Relaxed point defects in AgZn2AlTe4 (I-42m)

Each is one defect in a periodic cell, named by the atoms that it adds and removes. Nearby atoms may have rearranged, and its site needn't be the most stable one. Unless it was free, the lattice is the bulk crystal's, which may come from another functional.

One Ag vacancy (Ag7Al8Te32Zn16), relaxed in r2SCAN+rVV10:
63
Lattice="-12.3999 0 0 0 -12.3999 0 18.5998 18.5998 12.1385" pbc="T T T"
Al -3.057 -9.343 0.037
Ag -6.2 -6.2 0
Ag 0 -6.2 0
Al -9.343 -3.057 0.037
Ag -6.2 0 0
Te 1.484 -1.484 1.405
Te -1.484 1.484 1.405
Te -4.582 -7.818 1.552
Te 1.604 -7.82 1.553
Te -7.818 -4.582 1.552
Te -1.604 -4.58 1.553
Te -4.58 -1.604 1.553
Te -7.82 1.604 1.553
Zn -3.091 -6.199 3.03
Zn 3.091 -6.201 3.03
Zn -6.199 -3.091 3.03
Zn 0.052 -3.041 2.971
Zn 3.041 -0.052 2.971
Zn -3.041 0.052 2.971
Zn -0.052 3.041 2.971
Zn -6.201 3.091 3.03
Te -4.706 -4.706 4.514
Te 1.485 -4.69 4.5
Te -1.493 -1.493 4.499
Te 4.69 -1.485 4.5
Te -4.69 1.485 4.5
Te 1.493 1.493 4.499
Te -1.485 4.69 4.5
Te 4.706 4.706 4.514
Ag -3.093 -3.093 6.067
Al 0 0 6.057
Al 6.2 0 6.069
Ag 3.093 3.093 6.067
Ag 9.293 3.107 6.071
Al 0 6.2 6.069
Al 6.2 6.2 6.082
Ag 3.107 9.293 6.071
Te 4.715 1.51 7.638
Te 10.906 1.494 7.624
Te 1.51 4.715 7.638
Te 7.693 4.707 7.639
Te 4.707 7.693 7.639
Te 10.89 7.685 7.638
Te 1.494 10.906 7.624
Te 7.685 10.89 7.638
Zn 12.399 3.109 9.109
Zn 12.401 9.291 9.109
Zn 3.109 12.399 9.109
Zn 9.291 12.401 9.109
Zn 6.148 3.159 9.168
Zn 3.159 6.148 9.168
Zn 9.241 6.252 9.168
Zn 6.252 9.241 9.168
Te 10.78 4.596 10.585
Te 14.019 7.804 10.585
Te 4.596 10.78 10.585
Te 10.782 10.782 10.587
Te 7.804 14.019 10.585
Te 14.018 14.018 10.587
Te 4.716 4.716 10.734
Te 7.684 7.684 10.734
Al 9.257 9.257 12.101
Al 15.543 15.543 12.101
